Relaxed crystal structures

SrWO4 (I41/a), relaxed in r2SCAN:
{"group": "I4_1/a", "origin": 2, "cell": {"a": 5.431, "c": 11.931}, "sites": [["Sr", "4b", 0, 0.25, 0.625], ["W", "4a", 0, 0.25, 0.125], ["O", "16f", 0.235, 0.1089, 0.0424]]}

SrTa2O6 (P-31m), relaxed in r2SCAN:
{"group": "P-31m", "cell": {"a": 5.315, "c": 5.305}, "sites": [["Sr", "1a", 0, 0, 0], ["Ta", "2d", "1/3", "2/3", 0.5], ["O", "6k", 0.3817, 0, 0.2934]]}

SrIn2O4 (Pnma), relaxed in r2SCAN:
{"group": "Pnma", "cell": {"a": 9.849, "b": 3.276, "c": 11.532}, "sites": [["Sr", "4c", 0.7558, 0.25, 0.6526], ["In", "4c", 0.4188, 0.25, 0.1061], ["In", "4c", 0.4305, 0.25, 0.6113], ["O", "4c", 0.2067, 0.25, 0.1666], ["O", "4c", 0.1208, 0.25, 0.4789], ["O", "4c", 0.5227, 0.25, 0.7828], ["O", "4c", 0.4195, 0.25, 0.4255]]}

SrWO4 (I41/a), relaxed in HSEsol:
{"group": "I4_1/a", "origin": 2, "cell": {"a": 5.387, "c": 11.773}, "sites": [["Sr", "4b", 0, 0.25, 0.625], ["W", "4a", 0, 0.25, 0.125], ["O", "16f", 0.234, 0.107, 0.0418]]}

SrWO4 (P21/c), relaxed in r2SCAN:
{"group": "P2_1/n", "cell": {"a": 7.261, "b": 7.536, "c": 7.137, "beta": 105.32}, "sites": [["Sr", "4e", 0.2725, 0.1515, 0.1002], ["W", "4e", 0.3034, 0.1654, 0.6192], ["O", "4e", 0.2521, -0.0032, 0.4362], ["O", "4e", 0.3893, 0.3518, 0.5154], ["O", "4e", 0.4889, 0.1044, 0.8255], ["O", "4e", 0.1118, 0.219, 0.721]]}

SrWO4 (P4/nbm), relaxed in r2SCAN:
{"group": "P4/nbm", "origin": 2, "cell": {"a": 5.864, "c": 5.079}, "sites": [["Sr", "2a", 0.25, 0.25, 0], ["W", "2d", 0.75, 0.25, 0.5], ["O", "8m", 0.0825, 0.9175, 0.2777]]}
